Relaxed surfaces of ZnCu4PtPd4 (R3m)

Miller indices refer to the conventional cell with roughly a = 4.2 Å, c = 25.6 Å. A slab's termination, or an adsorbate's site, needn't be the most stable one. Unless it was free, the lattice is the bulk crystal's, which may come from another functional.

A (11-20) slab (16 Cu, 16 Pd, 4 Pt and 4 Zn atoms), relaxed in RPBE:
40
Lattice="7.4824 0 0 2.4941 8.8188 0 0 0 20.76" pbc="T T F"
Zn 7.479 0.04 7.084
Cu 5.018 1.77 7.137
Cu 7.499 5.273 7.149
Cu 5.01 7.022 7.143
Pd 2.489 0.883 7.202
Cu 2.447 3.561 7.165
Pd 5.001 4.388 7.207
Pd 2.502 6.227 7.182
Pd 7.49 7.937 7.196
Pt 7.472 2.648 7.251
Pt 3.744 2.643 9.248
Pd 6.246 0.857 9.297
Cu 1.257 1.799 9.341
Pd 8.71 4.426 9.311
Cu 3.726 5.29 9.296
Pd 6.231 6.182 9.29
Cu 8.723 7.025 9.315
Pd 3.737 7.936 9.273
Zn 6.241 8.816 9.312
Cu 6.227 3.518 9.353
Cu 4.998 1.799 11.419
Cu 2.485 3.518 11.407
Pd 4.969 4.426 11.449
Cu 4.982 7.025 11.445
Zn 2.5 8.816 11.448
Pd 2.504 0.857 11.463
Pt 7.485 2.643 11.512
Cu 7.467 5.29 11.464
Pd 2.49 6.182 11.469
Pd 7.478 7.936 11.486
Pt 3.731 2.648 13.509
Pd 6.23 0.883 13.558
Cu 1.277 1.77 13.623
Cu 6.188 3.561 13.595
Pd 1.26 4.388 13.553
Cu 3.757 5.273 13.611
Pd 6.243 6.227 13.578
Cu 8.751 7.022 13.617
Pd 3.749 7.937 13.564
Zn 3.738 0.04 13.676

A (11-20) slab with H added as an adsorbate (16 Cu, 1 H, 16 Pd, 4 Pt and 4 Zn atoms), relaxed in RPBE with the first 20 atoms held:
41
Lattice="7.4824 0 0 2.4941 8.8188 0 0 0 20.76" pbc="T T F"
Zn 7.479 0.04 5.834
Cu 5.018 1.77 5.887
Cu 2.447 3.561 5.915
Cu 7.499 5.273 5.899
Pd 2.502 6.227 5.932
Cu 5.01 7.022 5.893
Pd 7.49 7.937 5.946
Pd 2.489 0.883 5.952
Pt 7.472 2.648 6.001
Pd 5.001 4.388 5.957
Pd 6.246 0.857 8.047
Pt 3.744 2.643 7.998
Cu 3.726 5.29 8.046
Pd 6.231 6.182 8.04
Pd 3.737 7.936 8.023
Cu 1.257 1.799 8.091
Cu 6.227 3.518 8.103
Pd 8.71 4.426 8.061
Cu 8.723 7.025 8.065
Zn 6.241 8.816 8.062
Zn 0.007 0.001 10.195
Pd 2.509 0.865 10.218
Cu 4.995 1.807 10.168
Cu 2.489 3.518 10.171
Pd 4.969 4.431 10.209
Cu 7.471 5.289 10.217
Pd 2.492 6.185 10.228
Cu 4.982 7.029 10.197
Pd 7.481 7.938 10.233
Pt 7.489 2.644 10.259
Pd 6.212 0.9 12.297
Pt 3.745 2.646 12.316
Cu 6.204 3.561 12.344
Pd 1.257 4.409 12.349
Pd 6.254 6.217 12.323
Pd 3.75 7.95 12.311
Zn 3.739 0.022 12.424
Cu 1.268 1.778 12.387
Cu 3.766 5.302 12.398
Cu 8.749 7.049 12.376
H 2.815 3.82 13.171

A (11-20) slab with H added as an adsorbate (16 Cu, 1 H, 16 Pd, 4 Pt and 4 Zn atoms), relaxed in RPBE with the first 20 atoms held:
41
Lattice="7.4824 0 0 2.4941 8.8188 0 0 0 20.76" pbc="T T F"
Zn 7.479 0.04 5.834
Cu 5.018 1.77 5.887
Cu 2.447 3.561 5.915
Cu 7.499 5.273 5.899
Pd 2.502 6.227 5.932
Cu 5.01 7.022 5.893
Pd 7.49 7.937 5.946
Pd 2.489 0.883 5.952
Pt 7.472 2.648 6.001
Pd 5.001 4.388 5.957
Pd 6.246 0.857 8.047
Pt 3.744 2.643 7.998
Cu 3.726 5.29 8.046
Pd 6.231 6.182 8.04
Pd 3.737 7.936 8.023
Cu 1.257 1.799 8.091
Cu 6.227 3.518 8.103
Pd 8.71 4.426 8.061
Cu 8.723 7.025 8.065
Zn 6.241 8.816 8.062
Zn 7.474 0.002 10.201
Pd 2.501 0.86 10.212
Cu 4.994 1.794 10.179
Cu 2.496 3.511 10.165
Pd 4.975 4.42 10.21
Cu 7.469 5.288 10.216
Pd 2.489 6.18 10.217
Cu 4.977 7.025 10.194
Pd 7.475 7.932 10.24
Pt 7.488 2.644 10.256
Pt 3.741 2.645 12.324
Pd 1.28 4.373 12.29
Pd 6.237 6.225 12.322
Pd 3.726 7.943 12.309
Zn 3.712 0.024 12.426
Pd 6.217 0.868 12.371
Cu 1.276 1.767 12.368
Cu 6.231 3.571 12.378
Cu 3.75 5.286 12.36
Cu 8.748 7.006 12.369
H 5.182 2.279 13.179

A (1 0 -1 10) slab (16 Cu, 16 Pd, 4 Pt and 4 Zn atoms), relaxed in RPBE with the first 20 atoms held:
40
Lattice="4.32 0 0 0 15.2738 0 0 0 20.8141" pbc="T T F"
Zn 0 3.058 5.908
Cu 0 6.181 5.867
Cu 0 9.126 5.922
Pd 2.16 1.54 5.964
Pd 2.16 4.607 5.957
Pt 2.16 7.626 6
Pd 2.16 10.682 5.951
Cu 0 12.226 5.955
Pd 2.16 13.75 5.961
Cu 0 15.248 5.954
Cu 2.16 0.001 8.078
Pd 0 1.537 8.066
Cu 2.16 3.037 8.104
Pd 0 4.584 8.076
Zn 2.16 6.114 8.072
Pd 0 7.634 8.083
Cu 2.16 9.185 8.05
Pt 0 10.695 8.074
Cu 2.16 12.22 8.078
Pd 0 13.747 8.078
Pd 2.16 1.523 10.207
Cu 0 3.067 10.205
Pd 2.16 4.58 10.23
Pd 2.16 7.64 10.239
Zn 0 9.171 10.222
Cu 0 12.251 10.217
Cu 0 15.268 10.206
Cu 0 6.071 10.273
Pd 2.16 10.696 10.261
Pt 2.16 13.754 10.257
Pt 0 1.544 12.276
Pd 0 7.64 12.331
Cu 2.16 0.085 12.389
Cu 2.16 2.992 12.395
Pd 0 4.53 12.367
Cu 2.16 6.091 12.359
Cu 2.16 9.141 12.404
Pd 0 10.694 12.35
Zn 2.16 12.244 12.419
Pd 0 13.782 12.353

A (1 0 -1 10) slab with H added as an adsorbate (32 Cu, 1 H, 32 Pd, 8 Pt and 8 Zn atoms), relaxed in RPBE with the first 40 atoms held:
81
Lattice="8.6399 0 0 0 15.2738 0 0 0 20.8141" pbc="T T F"
Zn 0 3.058 5.908
Zn 4.32 3.058 5.908
Cu 0 6.181 5.867
Cu 4.32 6.181 5.867
Cu 0 9.126 5.922
Cu 4.32 9.126 5.922
Pd 2.16 1.54 5.964
Pd 6.48 1.54 5.964
Pd 2.16 4.607 5.957
Pd 6.48 4.607 5.957
Pt 2.16 7.626 6
Pt 6.48 7.626 6
Pd 2.16 10.682 5.951
Pd 6.48 10.682 5.951
Cu 0 12.226 5.955
Cu 4.32 12.226 5.955
Pd 2.16 13.75 5.961
Pd 6.48 13.75 5.961
Cu 0 15.248 5.954
Cu 4.32 15.248 5.954
Cu 2.16 0.001 8.078
Cu 6.48 0.001 8.078
Pd 0 1.537 8.066
Pd 4.32 1.537 8.066
Cu 2.16 3.037 8.104
Cu 6.48 3.037 8.104
Pd 0 4.584 8.076
Pd 4.32 4.584 8.076
Zn 2.16 6.114 8.072
Zn 6.48 6.114 8.072
Pd 0 7.634 8.083
Pd 4.32 7.634 8.083
Cu 2.16 9.185 8.05
Cu 6.48 9.185 8.05
Pt 0 10.695 8.074
Pt 4.32 10.695 8.074
Cu 2.16 12.22 8.078
Cu 6.48 12.22 8.078
Pd 0 13.747 8.078
Pd 4.32 13.747 8.078
Pd 2.158 1.526 10.223
Pd 6.483 1.519 10.216
Cu 4.322 3.069 10.206
Cu 8.634 3.063 10.231
Pd 2.158 4.578 10.236
Pd 6.483 4.583 10.236
Pd 2.161 7.643 10.236
Pd 6.483 7.644 10.235
Zn 0.002 9.171 10.223
Zn 4.321 9.172 10.221
Cu 0.001 12.25 10.218
Cu 4.321 12.248 10.215
Cu 4.318 15.264 10.211
Cu 8.638 15.269 10.206
Cu 0.001 6.077 10.269
Cu 4.32 6.076 10.276
Pd 2.162 10.696 10.259
Pd 6.482 10.695 10.259
Pt 2.16 13.754 10.253
Pt 6.481 13.754 10.254
Pt 0.006 1.52 12.335
Pt 4.325 1.547 12.274
Pd 0.008 7.63 12.336
Pd 4.325 7.649 12.336
Cu 2.181 0.066 12.393
Cu 6.475 0.073 12.391
Cu 2.188 3.004 12.433
Cu 6.483 2.993 12.406
Pd 4.333 4.533 12.367
Pd 0.005 4.567 12.408
Cu 2.18 6.106 12.364
Cu 6.478 6.112 12.362
Cu 2.164 9.141 12.408
Cu 6.489 9.138 12.408
Pd 0.006 10.701 12.352
Pd 4.326 10.698 12.352
Zn 2.165 12.241 12.412
Zn 6.486 12.241 12.414
Pd 0.003 13.794 12.351
Pd 4.327 13.766 12.359
H 0.417 2.941 13.189

A (1 0 -1 10) slab with H added as an adsorbate (32 Cu, 1 H, 32 Pd, 8 Pt and 8 Zn atoms), relaxed in RPBE with the first 40 atoms held:
81
Lattice="8.6399 0 0 0 15.2738 0 0 0 20.8141" pbc="T T F"
Zn 0 3.058 5.908
Zn 4.32 3.058 5.908
Cu 0 6.181 5.867
Cu 4.32 6.181 5.867
Cu 0 9.126 5.922
Cu 4.32 9.126 5.922
Pd 2.16 1.54 5.964
Pd 6.48 1.54 5.964
Pd 2.16 4.607 5.957
Pd 6.48 4.607 5.957
Pt 2.16 7.626 6
Pt 6.48 7.626 6
Pd 2.16 10.682 5.951
Pd 6.48 10.682 5.951
Cu 0 12.226 5.955
Cu 4.32 12.226 5.955
Pd 2.16 13.75 5.961
Pd 6.48 13.75 5.961
Cu 0 15.248 5.954
Cu 4.32 15.248 5.954
Cu 2.16 0.001 8.078
Cu 6.48 0.001 8.078
Pd 0 1.537 8.066
Pd 4.32 1.537 8.066
Cu 2.16 3.037 8.104
Cu 6.48 3.037 8.104
Pd 0 4.584 8.076
Pd 4.32 4.584 8.076
Zn 2.16 6.114 8.072
Zn 6.48 6.114 8.072
Pd 0 7.634 8.083
Pd 4.32 7.634 8.083
Cu 2.16 9.185 8.05
Cu 6.48 9.185 8.05
Pt 0 10.695 8.074
Pt 4.32 10.695 8.074
Cu 2.16 12.22 8.078
Cu 6.48 12.22 8.078
Pd 0 13.747 8.078
Pd 4.32 13.747 8.078
Pd 2.157 1.523 10.216
Pd 6.483 1.523 10.216
Cu 0 3.063 10.231
Cu 4.32 3.069 10.201
Pd 2.157 4.579 10.235
Pd 6.483 4.579 10.235
Pd 2.16 7.642 10.235
Pd 6.48 7.642 10.235
Zn 0 9.169 10.223
Zn 4.32 9.173 10.22
Cu 4.32 12.247 10.215
Cu 0 12.252 10.217
Cu 0 15.268 10.205
Cu 4.32 15.266 10.211
Cu 0 6.077 10.266
Cu 4.32 6.074 10.276
Pd 2.159 10.694 10.258
Pd 6.481 10.694 10.258
Pt 2.161 13.755 10.253
Pt 6.479 13.755 10.253
Pt 0 1.519 12.339
Pt 4.32 1.551 12.271
Pd 0 7.626 12.331
Pd 4.32 7.65 12.331
Pd 0 10.7 12.349
Pd 0 13.797 12.348
Cu 2.176 0.072 12.389
Cu 6.464 0.072 12.389
Cu 2.166 2.997 12.417
Cu 6.474 2.997 12.417
Pd 4.32 4.528 12.363
Pd 0 4.568 12.407
Cu 2.174 6.107 12.361
Cu 6.465 6.107 12.361
Cu 2.156 9.139 12.405
Cu 6.484 9.139 12.405
Pd 4.32 10.695 12.35
Zn 2.159 12.24 12.412
Zn 6.481 12.24 12.412
Pd 4.32 13.765 12.356
H 0 2.95 13.245

A (1 0 -1 10) slab with H added as an adsorbate (32 Cu, 1 H, 32 Pd, 8 Pt and 8 Zn atoms), relaxed in RPBE with the first 40 atoms held:
81
Lattice="8.6399 0 0 0 15.2738 0 0 0 20.8141" pbc="T T F"
Cu 2.16 0.065 5.921
Cu 6.48 0.065 5.921
Cu 2.16 3.009 5.909
Cu 6.48 3.009 5.909
Pd 0 4.548 5.946
Pd 4.32 4.548 5.946
Cu 2.16 9.144 5.916
Cu 6.48 9.144 5.916
Zn 2.16 12.239 5.912
Zn 6.48 12.239 5.912
Pt 0 1.542 6.006
Pt 4.32 1.542 6.006
Cu 2.16 6.097 5.953
Cu 6.48 6.097 5.953
Pd 0 7.641 5.977
Pd 4.32 7.641 5.977
Pd 0 10.696 5.963
Pd 4.32 10.696 5.963
Pd 0 13.764 5.958
Pd 4.32 13.764 5.958
Cu 0 0.001 8.076
Cu 4.32 0.001 8.076
Pd 2.16 1.528 8.076
Pd 6.48 1.528 8.076
Cu 0 3.055 8.076
Cu 4.32 3.055 8.076
Pd 2.16 4.591 8.088
Pd 6.48 4.591 8.088
Cu 0 6.092 8.05
Cu 4.32 6.092 8.05
Pd 2.16 7.638 8.078
Pd 6.48 7.638 8.078
Zn 0 9.169 8.082
Zn 4.32 9.169 8.082
Pd 2.16 10.689 8.071
Pd 6.48 10.689 8.071
Cu 0 12.239 8.104
Cu 4.32 12.239 8.104
Pt 2.16 13.749 8.08
Pt 6.48 13.749 8.08
Cu 2.162 0.003 10.232
Cu 2.161 3.045 10.224
Cu 6.482 3.042 10.223
Zn 2.165 6.105 10.221
Zn 6.479 6.09 10.2
Pd 0.002 7.622 10.219
Pd 4.318 7.626 10.215
Cu 2.164 9.193 10.245
Cu 6.482 9.201 10.243
Pt 0.003 10.687 10.239
Pt 4.32 10.689 10.239
Cu 2.161 12.213 10.239
Cu 6.482 12.218 10.236
Pd 0.003 13.749 10.223
Pd 4.32 13.749 10.223
Cu 6.481 15.272 10.229
Pd 0.001 1.542 10.254
Pd 4.322 1.543 10.254
Pd 0.003 4.592 10.272
Pd 4.318 4.588 10.27
Pt 6.478 7.62 12.27
Pd 2.158 13.744 12.347
Pd 2.158 1.546 12.35
Pd 6.476 1.522 12.353
Zn 4.328 3.045 12.418
Zn 8.625 3.041 12.42
Pd 2.156 4.605 12.4
Pd 6.479 4.614 12.353
Pt 2.165 7.647 12.351
Cu 4.33 9.129 12.377
Cu 8.626 9.129 12.382
Pd 2.158 10.66 12.356
Pd 6.479 10.689 12.361
Cu 0.002 12.231 12.355
Cu 4.315 12.229 12.356
Pd 6.478 13.745 12.351
Cu 0.001 15.239 12.361
Cu 4.314 15.238 12.362
Cu 4.323 6.193 12.46
Cu 8.626 6.197 12.491
H 1.755 6.248 13.256

A (1 0 -1 10) slab with H added as an adsorbate (32 Cu, 1 H, 32 Pd, 8 Pt and 8 Zn atoms), relaxed in RPBE with the first 40 atoms held:
81
Lattice="8.6399 0 0 0 15.2738 0 0 0 20.8141" pbc="T T F"
Zn 0 3.058 5.908
Zn 4.32 3.058 5.908
Cu 0 6.181 5.867
Cu 4.32 6.181 5.867
Cu 0 9.126 5.922
Cu 4.32 9.126 5.922
Pd 2.16 1.54 5.964
Pd 6.48 1.54 5.964
Pd 2.16 4.607 5.957
Pd 6.48 4.607 5.957
Pt 2.16 7.626 6
Pt 6.48 7.626 6
Pd 2.16 10.682 5.951
Pd 6.48 10.682 5.951
Cu 0 12.226 5.955
Cu 4.32 12.226 5.955
Pd 2.16 13.75 5.961
Pd 6.48 13.75 5.961
Cu 0 15.248 5.954
Cu 4.32 15.248 5.954
Cu 2.16 0.001 8.078
Cu 6.48 0.001 8.078
Pd 0 1.537 8.066
Pd 4.32 1.537 8.066
Cu 2.16 3.037 8.104
Cu 6.48 3.037 8.104
Pd 0 4.584 8.076
Pd 4.32 4.584 8.076
Zn 2.16 6.114 8.072
Zn 6.48 6.114 8.072
Pd 0 7.634 8.083
Pd 4.32 7.634 8.083
Cu 2.16 9.185 8.05
Cu 6.48 9.185 8.05
Pt 0 10.695 8.074
Pt 4.32 10.695 8.074
Cu 2.16 12.22 8.078
Cu 6.48 12.22 8.078
Pd 0 13.747 8.078
Pd 4.32 13.747 8.078
Pd 2.167 1.524 10.216
Pd 6.514 1.526 10.238
Cu 0.013 3.079 10.209
Cu 4.337 3.068 10.205
Pd 2.17 4.575 10.24
Pd 6.488 4.583 10.23
Pd 2.166 7.641 10.237
Pd 6.486 7.641 10.239
Zn 0.007 9.169 10.223
Zn 4.328 9.17 10.222
Cu 0.012 12.247 10.214
Cu 4.327 12.248 10.217
Cu 0.015 15.258 10.208
Cu 4.338 15.27 10.207
Cu 0.011 6.076 10.269
Cu 4.326 6.075 10.275
Pd 2.167 10.694 10.258
Pd 6.487 10.695 10.259
Pt 2.172 13.76 10.263
Pt 6.49 13.754 10.251
Pt 4.336 1.548 12.274
Pt 8.613 1.548 12.305
Pd -0.001 7.636 12.336
Pd 4.321 7.641 12.336
Cu 2.163 0.07 12.41
Cu 6.472 0.055 12.396
Cu 2.164 3.01 12.422
Cu 6.474 3.027 12.407
Pd 4.309 4.536 12.37
Pd 8.638 4.551 12.364
Cu 2.162 6.103 12.367
Cu 6.474 6.097 12.368
Cu 2.16 9.138 12.406
Cu 6.481 9.137 12.407
Pd 0 10.695 12.351
Pd 4.322 10.694 12.351
Zn 2.162 12.233 12.415
Zn 6.475 12.242 12.413
Pd 4.31 13.773 12.356
Pd 8.637 13.761 12.351
H 1.186 1.545 13.398
